Relaxed structures from a DFT study of the reaction O-SiMe3* + NH2 → O-SiMe2(CH2)* + NH3 (hydrogen abstraction by a radical; following O-H* + SiMe3(NMe2) → O-SiMe3* + HNMe2; the grafted Si is bonded to one O of the surface) on α-cristobalite SiO2(101) with 4.9 single silanols per nm²

They can include metastable forms and reference structures, such as a clean host or a free molecule. Learned potentials proposed many of the starting structures, and made any amorphous part.

A slab (C3H24O64Si33), relaxed in r2SCAN+rVV10 with the first 40 atoms held:
124
Lattice="12.8567 0 0 -2.0524 12.6918 0 0 0 25" pbc="T T F"
H 7.08 2.814 6
H 3.353 5.987 6
H -0.375 9.16 6
H 8.755 12.333 6
H 1.73 0.184 6.474
H 10.859 3.357 6.474
H 7.132 6.53 6.474
H 3.405 9.703 6.474
O 5.86 1.102 7.332
O 2.133 4.275 7.332
O 11.262 7.448 7.332
O 7.535 10.621 7.332
Si 6.589 2.542 7.355
Si 2.862 5.715 7.355
Si -0.866 8.888 7.355
Si 8.264 12.061 7.355
Si 2.254 0.294 7.843
O 9.266 0.518 7.774
Si 11.383 3.467 7.843
O 5.539 3.691 7.774
Si 7.656 6.64 7.843
O 1.812 6.864 7.774
Si 3.929 9.813 7.843
O 10.942 10.037 7.774
O 0 2.816 7.898
O 9.129 5.989 7.898
O 5.402 9.162 7.898
O 1.675 12.335 7.898
Si 5.232 0.017 8.345
O 2.383 1.84 8.29
Si 1.505 3.19 8.345
O 11.512 5.013 8.29
Si 10.634 6.363 8.345
O 7.785 8.186 8.29
Si 6.907 9.536 8.345
O 4.058 11.358 8.29
O 7.806 2.577 8.414
O 4.078 5.75 8.414
O 0.351 8.923 8.414
O 9.48 12.096 8.414
Si 10.774 11.237 8.848
Si 9.108 1.719 8.853
O 10.408 2.677 8.864
Si 5.378 4.894 8.853
O 6.681 5.848 8.863
Si 1.65 8.065 8.853
O 2.952 9.02 8.864
O -0.775 12.188 8.866
O 5.255 0.63 9.84
O 1.525 3.821 9.83
O 10.667 7.009 9.821
O 6.93 10.182 9.821
O 10.525 10.654 10.332
O 8.935 1.15 10.354
O 5.193 4.334 10.358
O 1.46 7.488 10.351
O 9.222 5.328 11.219
O 5.473 8.519 11.231
Si 4.608 0.4 11.3
O 0.107 2.136 11.261
Si 0.87 3.564 11.278
Si 9.995 6.749 11.258
Si 6.264 9.935 11.264
O 1.733 11.698 11.292
O 3.618 1.635 11.63
O -0.155 4.764 11.624
O 8.964 7.941 11.597
O 5.251 11.14 11.612
Si 9.414 1.358 11.889
Si 5.682 4.549 11.888
Si 1.935 7.699 11.884
Si 11.049 10.825 11.851
O -0.342 10.17 11.988
O 10.884 0.741 12.139
O 7.152 3.932 12.123
O 3.41 7.091 12.126
O 9.535 2.925 12.265
O 5.798 6.115 12.271
O 2.041 9.26 12.277
O -1.66 12.383 12.252
O 5.767 0.401 12.429
Si 12.438 1.081 12.384
O 2.033 3.595 12.404
Si 8.7 4.3 12.365
O 11.153 6.766 12.389
Si 4.951 7.486 12.37
O 7.429 9.937 12.386
Si 1.167 10.619 12.361
Si 8.738 9.062 12.746
O 8.352 0.595 12.832
Si 3.374 2.766 12.762
O 4.635 3.773 12.845
Si -0.382 5.907 12.75
O 0.891 6.901 12.832
O 10.021 10.046 12.832
Si 5.058 12.252 12.781
O 8.918 5.003 13.822
O 5.145 8.19 13.83
O 1.265 11.274 13.822
O -0.178 1.73 13.86
H 0.734 1.706 14.179
O 3.037 2.081 14.202
H 9.812 4.936 14.184
O -0.733 5.222 14.186
H 6.047 8.184 14.181
O 8.395 8.337 14.162
H 4.857 10.577 14.236
O 4.9 11.539 14.225
H 8.724 7.44 14.29
H -0.281 4.403 14.414
H 3.632 1.394 14.518
H 1.31 8.39 15.119
H -1.259 10.05 15.176
H 2.889 9.135 15.356
Si 1.078 10.837 15.418
H -1.215 11.766 15.578
C 1.845 9.162 15.677
C -0.746 10.8 15.784
H 2.959 12.313 16.022
H 3.459 0.404 16.411
C 1.951 12.147 16.411
H 1.815 8.883 16.734
H -0.933 10.559 16.833
H 2.046 11.844 17.456

A slab (C3H23O64Si33, net moment 1 μB), relaxed in r2SCAN+rVV10 with the first 40 atoms held:
123
Lattice="12.8567 0 0 -2.0524 12.6918 0 0 0 27.5" pbc="T T F"
H 7.08 2.814 6
H 3.353 5.987 6
H -0.375 9.16 6
H 8.755 12.333 6
H 1.73 0.184 6.474
H 10.859 3.357 6.474
H 7.132 6.53 6.474
H 3.405 9.703 6.474
O 5.86 1.102 7.332
O 2.133 4.275 7.332
O 11.262 7.448 7.332
O 7.535 10.621 7.332
Si 6.589 2.542 7.355
Si 2.862 5.715 7.355
Si -0.866 8.888 7.355
Si 8.264 12.061 7.355
Si 2.254 0.294 7.843
O 9.266 0.518 7.774
Si 11.383 3.467 7.843
O 5.539 3.691 7.774
Si 7.656 6.64 7.843
O 1.812 6.864 7.774
Si 3.929 9.813 7.843
O 10.942 10.037 7.774
O 0 2.816 7.898
O 9.129 5.989 7.898
O 5.402 9.162 7.898
O 1.675 12.335 7.898
Si 5.232 0.017 8.345
O 2.383 1.84 8.29
Si 1.505 3.19 8.345
O 11.512 5.013 8.29
Si 10.634 6.363 8.345
O 7.785 8.186 8.29
Si 6.907 9.536 8.345
O 4.058 11.358 8.29
O 7.806 2.577 8.414
O 4.078 5.75 8.414
O 0.351 8.923 8.414
O 9.48 12.096 8.414
Si 10.774 11.237 8.848
Si 9.108 1.72 8.854
O 10.408 2.677 8.863
Si 5.378 4.893 8.855
O 6.681 5.847 8.864
Si 1.65 8.065 8.854
O 2.953 9.019 8.864
O -0.775 12.187 8.866
O 5.251 0.642 9.837
O 1.527 3.829 9.824
O 10.67 7.008 9.821
O 6.933 10.174 9.824
O 10.519 10.66 10.334
O 8.941 1.15 10.356
O 5.19 4.332 10.36
O 1.455 7.493 10.354
O 0.12 2.123 11.242
O 9.222 5.32 11.211
O 5.487 8.498 11.235
O 1.759 11.663 11.243
Si 4.609 0.381 11.296
Si 0.874 3.557 11.268
Si 9.998 6.741 11.255
Si 6.272 9.917 11.268
O -0.161 4.747 11.618
O 8.967 7.933 11.596
O 5.256 11.119 11.615
O 3.599 1.59 11.662
Si 9.416 1.357 11.892
Si 5.674 4.532 11.894
Si 1.928 7.689 11.891
Si 11.046 10.824 11.852
O -0.342 10.173 11.974
O 10.889 0.75 12.149
O 7.151 3.928 12.125
O 3.406 7.088 12.123
O 9.53 2.923 12.275
O 5.781 6.094 12.294
O 2.029 9.247 12.302
Si 1.171 10.617 12.334
O -1.664 12.379 12.265
O 5.772 0.38 12.42
Si 12.446 1.087 12.381
O 2.042 3.593 12.384
Si 8.698 4.3 12.364
O 11.155 6.754 12.387
Si 4.947 7.474 12.376
O 7.437 9.926 12.39
Si -0.386 5.886 12.748
Si 8.746 9.05 12.75
O 8.356 0.583 12.828
Si 3.362 2.743 12.775
O 4.638 3.733 12.846
O 0.888 6.879 12.834
O 10.028 10.036 12.836
Si 5.063 12.238 12.776
O -0.155 1.763 13.843
O 8.918 5.016 13.815
O 5.136 8.187 13.833
O 1.274 11.328 13.764
H 0.768 1.778 14.137
O 2.967 2.108 14.22
H 9.818 4.963 14.167
O -0.741 5.186 14.177
H 6.036 8.179 14.188
O 8.41 8.317 14.164
H 4.867 10.566 14.234
O 4.907 11.529 14.224
H 8.703 7.403 14.263
H -0.351 4.324 14.357
H 3.524 1.431 14.63
H 1.249 8.702 15.401
H -1.254 10.501 15.372
Si 1.122 11.162 15.401
H -1.102 12.252 15.495
H 2.859 9.404 15.574
H 5.189 0.028 15.831
C -0.677 11.306 15.837
C 1.816 9.504 15.883
C 2.106 12.545 16.131
H -0.831 11.241 16.917
H 3.821 0.458 16.968
H 1.767 9.345 16.962

A slab (C3H23O64Si33, net moment 1 μB), relaxed in r2SCAN+rVV10 with the first 40 atoms held:
123
Lattice="12.8567 0 0 -2.0524 12.6918 0 0 0 27.5" pbc="T T F"
H 7.08 2.814 6
H 3.353 5.987 6
H -0.375 9.16 6
H 8.755 12.333 6
H 1.73 0.184 6.474
H 10.859 3.357 6.474
H 7.132 6.53 6.474
H 3.405 9.703 6.474
O 5.86 1.102 7.332
O 2.133 4.275 7.332
O 11.262 7.448 7.332
O 7.535 10.621 7.332
Si 6.589 2.542 7.355
Si 2.862 5.715 7.355
Si -0.866 8.888 7.355
Si 8.264 12.061 7.355
Si 2.254 0.294 7.843
O 9.266 0.518 7.774
Si 11.383 3.467 7.843
O 5.539 3.691 7.774
Si 7.656 6.64 7.843
O 1.812 6.864 7.774
Si 3.929 9.813 7.843
O 10.942 10.037 7.774
O 0 2.816 7.898
O 9.129 5.989 7.898
O 5.402 9.162 7.898
O 1.675 12.335 7.898
Si 5.232 0.017 8.345
O 2.383 1.84 8.29
Si 1.505 3.19 8.345
O 11.512 5.013 8.29
Si 10.634 6.363 8.345
O 7.785 8.186 8.29
Si 6.907 9.536 8.345
O 4.058 11.358 8.29
O 7.806 2.577 8.414
O 4.078 5.75 8.414
O 0.351 8.923 8.414
O 9.48 12.096 8.414
Si 10.775 11.237 8.849
Si 9.107 1.719 8.853
O 10.408 2.676 8.863
Si 5.379 4.894 8.853
O 6.681 5.848 8.863
Si 1.65 8.065 8.853
O 2.953 9.02 8.864
O -0.775 12.188 8.866
O 5.257 0.63 9.839
O 1.528 3.821 9.829
O 10.667 7.01 9.82
O 6.928 10.179 9.822
O 10.528 10.658 10.335
O 8.93 1.152 10.354
O 5.194 4.335 10.358
O 1.455 7.493 10.353
O 9.213 5.33 11.213
O 5.465 8.52 11.232
Si 4.606 0.397 11.297
O 0.1 2.135 11.251
Si 0.867 3.561 11.273
Si 9.991 6.75 11.254
Si 6.259 9.934 11.264
O 1.733 11.692 11.282
O 3.612 1.63 11.622
O -0.159 4.762 11.613
O 8.963 7.945 11.591
O 5.249 11.142 11.61
Si 9.405 1.364 11.889
Si 5.674 4.551 11.891
Si 1.924 7.7 11.89
Si 11.042 10.832 11.858
O -0.349 10.182 12.007
O 10.874 0.747 12.139
O 7.145 3.94 12.136
O 3.399 7.095 12.13
O 9.526 2.931 12.267
O 5.784 6.116 12.277
O 2.027 9.26 12.288
O -1.672 12.39 12.261
O 5.759 0.396 12.431
Si 12.428 1.091 12.382
O 2.027 3.59 12.402
Si 8.695 4.308 12.366
O 11.148 6.763 12.386
Si 4.941 7.489 12.373
O 7.423 9.933 12.388
Si 1.165 10.627 12.363
Si -0.391 5.898 12.746
Si 8.733 9.06 12.745
O 8.343 0.6 12.832
Si 3.367 2.757 12.758
O 4.624 3.769 12.841
O 0.879 6.896 12.832
O 10.012 10.05 12.835
Si 5.053 12.252 12.781
O 8.923 5.019 13.818
O 5.133 8.197 13.832
O 1.281 11.302 13.816
O -0.191 1.759 13.85
H 0.709 1.688 14.197
O 3.036 2.059 14.192
H 9.824 4.967 14.166
O -0.743 5.194 14.172
H 6.034 8.193 14.183
O 8.398 8.326 14.159
H 4.844 10.573 14.231
O 4.903 11.535 14.224
H 8.701 7.417 14.266
H -0.347 4.335 14.355
H 3.594 1.321 14.458
H 1.095 8.443 15.105
H -1.511 10.4 15.202
H 2.715 9.089 15.368
Si 1.028 10.899 15.413
C 1.67 9.174 15.679
C -0.782 10.998 15.742
H 2.986 12.243 16.071
H 3.538 0.442 16.417
C 1.958 12.147 16.429
H -1.219 11.649 16.493
H 1.607 8.889 16.731
H 1.998 11.834 17.475

A slab (C3H23O64Si33, net moment 1 μB), relaxed in r2SCAN+rVV10 with the first 40 atoms held:
123
Lattice="12.8567 0 0 -2.0524 12.6918 0 0 0 27.5" pbc="T T F"
H 7.08 2.814 6
H 3.353 5.987 6
H -0.375 9.16 6
H 8.755 12.333 6
H 1.73 0.184 6.474
H 10.859 3.357 6.474
H 7.132 6.53 6.474
H 3.405 9.703 6.474
O 5.86 1.102 7.332
O 2.133 4.275 7.332
O 11.262 7.448 7.332
O 7.535 10.621 7.332
Si 6.589 2.542 7.355
Si 2.862 5.715 7.355
Si -0.866 8.888 7.355
Si 8.264 12.061 7.355
Si 2.254 0.294 7.843
O 9.266 0.518 7.774
Si 11.383 3.467 7.843
O 5.539 3.691 7.774
Si 7.656 6.64 7.843
O 1.812 6.864 7.774
Si 3.929 9.813 7.843
O 10.942 10.037 7.774
O 0 2.816 7.898
O 9.129 5.989 7.898
O 5.402 9.162 7.898
O 1.675 12.335 7.898
Si 5.232 0.017 8.345
O 2.383 1.84 8.29
Si 1.505 3.19 8.345
O 11.512 5.013 8.29
Si 10.634 6.363 8.345
O 7.785 8.186 8.29
Si 6.907 9.536 8.345
O 4.058 11.358 8.29
O 7.806 2.577 8.414
O 4.078 5.75 8.414
O 0.351 8.923 8.414
O 9.48 12.096 8.414
Si 10.775 11.237 8.849
Si 9.107 1.719 8.854
O 10.408 2.677 8.863
Si 5.379 4.894 8.853
O 6.681 5.848 8.863
Si 1.65 8.065 8.853
O 2.953 9.02 8.864
O -0.775 12.188 8.866
O 5.257 0.631 9.839
O 1.528 3.822 9.829
O 10.668 7.01 9.82
O 6.927 10.178 9.823
O 10.527 10.658 10.335
O 8.934 1.153 10.356
O 5.193 4.335 10.358
O 1.454 7.492 10.352
O 9.215 5.327 11.21
O 5.463 8.519 11.233
Si 4.607 0.396 11.296
O 0.103 2.133 11.251
Si 0.867 3.56 11.273
Si 9.991 6.748 11.253
Si 6.259 9.932 11.266
O 1.737 11.69 11.28
O 3.611 1.628 11.623
O -0.161 4.759 11.615
O 8.959 7.94 11.59
O 5.249 11.14 11.614
Si 9.407 1.364 11.892
Si 5.674 4.55 11.891
Si 1.924 7.698 11.888
Si 11.042 10.828 11.858
O -0.347 10.178 11.999
O 10.877 0.748 12.147
O 7.145 3.939 12.134
O 3.398 7.091 12.128
O 9.526 2.93 12.27
O 5.784 6.114 12.279
O 2.029 9.258 12.286
O -1.67 12.387 12.258
O 5.76 0.397 12.429
Si 12.432 1.088 12.383
O 2.027 3.59 12.401
Si 8.694 4.308 12.365
O 11.146 6.761 12.386
Si 4.939 7.487 12.373
O 7.422 9.928 12.39
Si 1.165 10.624 12.359
Si -0.392 5.897 12.745
Si 8.734 9.056 12.745
O 8.345 0.599 12.832
Si 3.366 2.757 12.757
O 4.625 3.766 12.841
O 0.878 6.894 12.831
O 10.012 10.045 12.831
Si 5.054 12.252 12.782
O 8.92 5.024 13.815
O 5.126 8.193 13.833
O 1.281 11.298 13.813
O -0.178 1.754 13.851
H 0.734 1.715 14.173
O 3.03 2.061 14.192
H 9.82 4.971 14.166
O -0.745 5.196 14.174
H 6.026 8.195 14.186
O 8.405 8.32 14.159
H 4.827 10.58 14.238
O 4.903 11.541 14.228
H 8.691 7.403 14.254
H -0.346 4.34 14.361
H 3.595 1.333 14.47
H 1.059 8.425 15.099
H 2.667 9.08 15.404
H -1.516 10.108 15.433
Si 0.966 10.879 15.396
C 1.614 9.162 15.685
C -0.858 10.944 15.654
H -1.382 11.831 15.997
H 2.869 12.278 16.096
H 3.387 0.426 16.42
C 1.838 12.148 16.437
H 1.524 8.881 16.737
H 1.873 11.834 17.483

A slab (C3H23O64Si33, net moment 1 μB), relaxed in r2SCAN+rVV10 with the first 40 atoms held:
123
Lattice="12.8567 0 0 -2.0524 12.6918 0 0 0 27.5" pbc="T T F"
H 7.08 2.814 6
H 3.353 5.987 6
H -0.375 9.16 6
H 8.755 12.333 6
H 1.73 0.184 6.474
H 10.859 3.357 6.474
H 7.132 6.53 6.474
H 3.405 9.703 6.474
O 5.86 1.102 7.332
O 2.133 4.275 7.332
O 11.262 7.448 7.332
O 7.535 10.621 7.332
Si 6.589 2.542 7.355
Si 2.862 5.715 7.355
Si -0.866 8.888 7.355
Si 8.264 12.061 7.355
Si 2.254 0.294 7.843
O 9.266 0.518 7.774
Si 11.383 3.467 7.843
O 5.539 3.691 7.774
Si 7.656 6.64 7.843
O 1.812 6.864 7.774
Si 3.929 9.813 7.843
O 10.942 10.037 7.774
O 0 2.816 7.898
O 9.129 5.989 7.898
O 5.402 9.162 7.898
O 1.675 12.335 7.898
Si 5.232 0.017 8.345
O 2.383 1.84 8.29
Si 1.505 3.19 8.345
O 11.512 5.013 8.29
Si 10.634 6.363 8.345
O 7.785 8.186 8.29
Si 6.907 9.536 8.345
O 4.058 11.358 8.29
O 7.806 2.577 8.414
O 4.078 5.75 8.414
O 0.351 8.923 8.414
O 9.48 12.096 8.414
Si 10.774 11.237 8.849
Si 9.108 1.719 8.854
O 10.408 2.677 8.863
Si 5.378 4.893 8.855
O 6.681 5.847 8.864
Si 1.65 8.065 8.854
O 2.953 9.019 8.864
O -0.775 12.187 8.866
O 5.25 0.641 9.837
O 1.528 3.828 9.824
O 10.67 7.008 9.821
O 6.934 10.174 9.824
O 10.518 10.66 10.333
O 8.941 1.151 10.356
O 5.19 4.332 10.36
O 1.456 7.494 10.355
O 0.118 2.124 11.242
O 9.221 5.321 11.211
O 5.486 8.5 11.234
O 1.756 11.664 11.244
Si 4.608 0.382 11.296
Si 0.873 3.557 11.268
Si 9.997 6.742 11.255
Si 6.272 9.918 11.267
O -0.162 4.748 11.616
O 8.967 7.934 11.595
O 5.256 11.121 11.612
O 3.599 1.592 11.661
Si 9.415 1.358 11.893
Si 5.673 4.533 11.895
Si 1.927 7.691 11.892
Si 11.045 10.825 11.852
O -0.343 10.174 11.973
O 7.149 3.929 12.127
O 3.405 7.09 12.126
O 10.888 0.75 12.151
O 9.528 2.924 12.276
O 5.78 6.095 12.294
O 2.027 9.248 12.303
Si 1.169 10.618 12.335
O -1.665 12.38 12.265
O 5.77 0.38 12.421
Si 12.445 1.088 12.381
O 2.04 3.593 12.385
Si 8.697 4.301 12.364
O 11.154 6.755 12.387
Si 4.947 7.476 12.376
O 7.436 9.927 12.39
Si -0.387 5.886 12.748
Si 8.745 9.051 12.749
O 8.355 0.583 12.828
Si 3.361 2.744 12.775
O 4.637 3.735 12.846
O 0.887 6.88 12.834
O 10.026 10.037 12.836
Si 5.062 12.238 12.775
O -0.155 1.764 13.844
O 8.918 5.018 13.815
O 5.14 8.19 13.833
O 1.269 11.331 13.764
H 0.769 1.778 14.136
O 2.968 2.107 14.219
H 9.818 4.965 14.166
O -0.741 5.184 14.175
H 6.04 8.179 14.185
O 8.408 8.316 14.163
H 4.878 10.562 14.23
O 4.905 11.525 14.222
H 8.701 7.403 14.262
H -0.355 4.319 14.352
H 3.526 1.429 14.627
H 1.273 8.711 15.413
H -1.243 10.509 15.394
Si 1.134 11.171 15.403
H -1.088 12.259 15.525
H 2.881 9.422 15.56
H 5.212 0.02 15.852
C 1.842 9.519 15.883
C -0.661 11.31 15.858
C 2.118 12.56 16.124
H 3.811 0.51 16.923
H -0.805 11.24 16.939
H 1.81 9.364 16.964

A slab (C3H23O64Si33, net moment 1 μB), relaxed in r2SCAN+rVV10 with the first 40 atoms held:
123
Lattice="12.8567 0 0 -2.0524 12.6918 0 0 0 27.5" pbc="T T F"
H 7.08 2.814 6
H 3.353 5.987 6
H -0.375 9.16 6
H 8.755 12.333 6
H 1.73 0.184 6.474
H 10.859 3.357 6.474
H 7.132 6.53 6.474
H 3.405 9.703 6.474
O 5.86 1.102 7.332
O 2.133 4.275 7.332
O 11.262 7.448 7.332
O 7.535 10.621 7.332
Si 6.589 2.542 7.355
Si 2.862 5.715 7.355
Si -0.866 8.888 7.355
Si 8.264 12.061 7.355
Si 2.254 0.294 7.843
O 9.266 0.518 7.774
Si 11.383 3.467 7.843
O 5.539 3.691 7.774
Si 7.656 6.64 7.843
O 1.812 6.864 7.774
Si 3.929 9.813 7.843
O 10.942 10.037 7.774
O 0 2.816 7.898
O 9.129 5.989 7.898
O 5.402 9.162 7.898
O 1.675 12.335 7.898
Si 5.232 0.017 8.345
O 2.383 1.84 8.29
Si 1.505 3.19 8.345
O 11.512 5.013 8.29
Si 10.634 6.363 8.345
O 7.785 8.186 8.29
Si 6.907 9.536 8.345
O 4.058 11.358 8.29
O 7.806 2.577 8.414
O 4.078 5.75 8.414
O 0.351 8.923 8.414
O 9.48 12.096 8.414
Si 10.774 11.237 8.848
Si 9.108 1.72 8.853
O 10.408 2.677 8.863
Si 5.378 4.893 8.855
O 6.681 5.847 8.864
Si 1.65 8.065 8.854
O 2.953 9.019 8.864
O -0.775 12.187 8.866
O 5.251 0.641 9.837
O 1.527 3.829 9.824
O 10.67 7.008 9.821
O 6.934 10.174 9.824
O 10.518 10.66 10.334
O 8.941 1.15 10.356
O 5.19 4.332 10.36
O 1.456 7.494 10.354
O 0.119 2.123 11.242
O 9.222 5.321 11.211
O 5.487 8.499 11.235
O 1.757 11.663 11.243
Si 4.608 0.381 11.296
Si 0.873 3.557 11.268
Si 9.997 6.741 11.255
Si 6.272 9.918 11.267
O -0.161 4.748 11.617
O 8.967 7.934 11.596
O 5.256 11.12 11.613
O 3.599 1.591 11.661
Si 9.416 1.358 11.892
Si 5.674 4.532 11.894
Si 1.928 7.69 11.892
Si 11.046 10.824 11.852
O -0.343 10.173 11.973
O 10.888 0.75 12.15
O 7.15 3.928 12.126
O 3.406 7.09 12.125
O 9.529 2.923 12.275
O 5.78 6.095 12.294
O 2.028 9.248 12.303
Si 1.17 10.617 12.334
O -1.665 12.38 12.265
O 5.77 0.379 12.421
Si 12.445 1.087 12.381
O 2.041 3.593 12.385
Si 8.697 4.301 12.364
O 11.154 6.754 12.387
Si 4.948 7.475 12.376
O 7.436 9.926 12.39
Si -0.386 5.886 12.748
Si 8.745 9.051 12.749
O 8.355 0.583 12.827
Si 3.361 2.743 12.775
O 4.638 3.734 12.846
O 0.887 6.88 12.834
O 10.027 10.036 12.836
Si 5.063 12.237 12.775
O -0.155 1.763 13.844
O 8.918 5.017 13.815
O 5.138 8.189 13.833
O 1.271 11.33 13.764
H 0.768 1.778 14.136
O 2.968 2.107 14.219
H 9.817 4.964 14.166
O -0.741 5.185 14.176
H 6.039 8.181 14.186
O 8.408 8.316 14.163
H 4.871 10.564 14.232
O 4.907 11.526 14.223
H 8.701 7.403 14.262
H -0.352 4.323 14.356
H 3.526 1.431 14.628
H 1.249 8.705 15.416
H -1.245 10.511 15.389
Si 1.132 11.165 15.402
H 2.865 9.401 15.55
H -1.088 12.261 15.52
H 5.205 0.029 15.819
C 1.829 9.508 15.881
C -0.663 11.311 15.854
C 2.123 12.547 16.124
H -0.809 11.241 16.934
H 3.842 0.465 16.959
H 1.804 9.355 16.962
